Relaxed point defects in GaCoAl2O6 (Pc)

Each is one defect in a periodic cell, named by the atoms that it adds and removes. Nearby atoms may have rearranged, and its site needn't be the most stable one. Unless it was free, the lattice is the bulk crystal's, which may come from another functional.

One interstitial F atom (Al16Co8FGa8O48, charge -1), loosely relaxed in r2SCAN:
81
Lattice="0 -9.635 0 6.5741 -4.8175 5.1428 -1.0148 0 10.29" pbc="T T T"
Co 0.966 -8.495 1.013
Co 0.948 -3.607 0.981
O 0.546 -6.742 1.762
O 0.515 -1.905 1.789
O 1.568 -4.582 2.549
O 1.541 -9.419 2.593
O 2.497 -6.809 3.33
O 2.494 -1.996 3.335
Co 0.762 -6.025 3.526
Co 0.738 -1.214 3.563
Ga 4.224 -10.844 3.688
Ga 4.212 -6.006 3.724
Al 2.058 -8.438 4.083
Al 2.068 -3.635 4.083
O 3.785 -9.101 4.304
O 0.273 -7.735 4.33
O 0.315 -2.938 4.333
O 3.787 -4.261 4.363
O 1.31 -9.903 5.148
O 1.324 -5.086 5.136
O 4.897 -11.775 5.195
O 4.874 -6.968 5.207
O 5.802 -9.214 5.89
O 2.237 -7.67 5.862
O 5.799 -4.419 5.898
O 2.238 -2.839 5.921
Co 0.484 -8.448 6.117
Co 0.499 -3.637 6.127
Ga 3.953 -8.439 6.272
Ga 3.963 -3.624 6.277
Al 1.798 -10.848 6.676
Al 5.425 -10.841 6.703
Al 1.801 -6.05 6.652
Al 5.39 -6.023 6.727
O 3.527 -10.182 6.891
O -0.002 -6.741 6.888
O 3.527 -5.376 6.897
O 0.033 -1.925 6.932
O 4.664 -12.286 7.749
O 1.049 -9.401 7.715
O 1.051 -4.582 7.715
O 4.632 -7.496 7.779
O 1.939 -6.907 8.314
O 5.593 -10.049 8.45
O 5.578 -5.239 8.467
O 1.986 -1.987 8.485
Co 0.217 -6.031 8.671
Co 0.239 -1.208 8.707
Ga 3.716 -10.835 8.831
Ga 3.692 -6.033 8.867
Al 1.533 -8.448 9.249
Al 1.539 -3.618 9.244
Al 5.15 -13.246 9.266
Al 5.189 -8.443 9.287
O 3.324 -4.154 9.383
O 3.283 -9.084 9.464
O -0.23 -7.74 9.504
O -0.259 -2.884 9.488
O 4.388 -11.766 10.343
O 0.78 -9.931 10.291
F 2.508 -6.085 10.312
O 0.635 -5.002 10.276
O 4.565 -7.02 10.354
O 5.352 -9.261 11.031
O 5.325 -4.408 11.03
O 1.717 -2.852 11.054
O 1.662 -7.852 11.179
Ga 3.481 -8.447 11.394
Ga 3.467 -3.611 11.4
Al 1.373 -6.039 11.719
Al 1.296 -10.856 11.816
Al 4.892 -10.842 11.855
Al 4.912 -6.022 11.881
O 3.032 -10.205 12.03
O 3.089 -5.262 12.234
O 4.139 -12.305 12.924
O 4.122 -7.495 12.911
O 5.068 -10.045 13.599
O 5.111 -5.242 13.641
Al 4.65 -13.26 14.435
Al 4.634 -8.437 14.42

One interstitial F atom (Al16Co8FGa8O48, charge +1), loosely relaxed in r2SCAN:
81
Lattice="0 -9.635 0 6.5741 -4.8175 5.1428 -1.0148 0 10.29" pbc="T T T"
Co 0.958 -3.616 0.942
Co 0.946 -8.448 0.96
O 0.436 -6.753 1.742
O 0.498 -1.904 1.727
O 1.522 -9.387 2.541
O 1.508 -4.577 2.532
O 2.421 -6.801 3.26
O 2.45 -1.982 3.3
Co 0.677 -6.013 3.528
Co 0.704 -1.201 3.516
Ga 4.173 -10.801 3.648
Ga 4.063 -6.083 3.755
Al 2.008 -8.445 4.059
Al 2.01 -3.61 4.058
O 3.748 -9.061 4.269
O 0.241 -7.726 4.31
O 3.725 -4.29 4.307
O 0.226 -2.898 4.315
O 1.27 -9.893 5.111
O 1.26 -5.074 5.101
O 4.816 -11.759 5.156
O 4.847 -6.966 5.179
O 5.801 -9.212 5.844
O 2.194 -7.649 5.863
O 2.195 -2.836 5.862
O 5.753 -4.33 5.968
Co 0.449 -8.441 6.09
Co 0.461 -3.628 6.09
Ga 3.928 -8.425 6.231
Ga 3.895 -3.611 6.268
Al 1.805 -10.836 6.626
Al 1.753 -6.028 6.634
Al 5.34 -10.821 6.666
Al 5.377 -6.003 6.687
O 3.51 -10.167 6.84
O -0.021 -6.732 6.88
O 3.483 -5.369 6.852
O 0.038 -1.923 6.922
O 4.588 -12.288 7.742
O 1.046 -9.394 7.694
O 4.598 -7.484 7.732
O 1.02 -4.572 7.673
O 5.542 -10.042 8.423
O 1.936 -6.8 8.447
O 5.545 -5.245 8.432
O 2.026 -2.032 8.423
Co 0.187 -6.012 8.659
Co 0.353 -1.24 8.722
Ga 3.693 -10.825 8.807
Ga 3.663 -6.012 8.766
Al 5.135 -13.254 9.206
Al 1.517 -8.421 9.207
Al 5.112 -8.438 9.233
Al 1.534 -3.64 9.2
O 3.252 -9.083 9.427
O 3.258 -4.272 9.428
O -0.284 -7.707 9.466
O -0.229 -2.911 9.461
O 0.728 -5.074 10.235
O 4.385 -11.753 10.307
O 0.848 -9.89 10.281
O 4.31 -6.964 10.279
O 5.284 -4.427 10.941
O 5.292 -9.195 11
O 1.67 -7.646 11.02
O 1.715 -2.85 11.028
Ga 3.49 -3.514 11.319
Ga 3.394 -8.438 11.373
Al 1.098 -6.055 11.732
Al 5.003 -6.121 11.667
Al 1.275 -10.852 11.796
Al 4.877 -10.799 11.827
F 2.76 -5.344 11.752
O 2.996 -10.172 12.002
O 4.08 -12.27 12.885
O 4.076 -7.452 12.861
O 4.482 -5.115 13.102
O 5.042 -10.025 13.566
O 5.38 -5.29 14.236
Al 4.629 -8.417 14.382
Al 4.567 -13.179 14.451
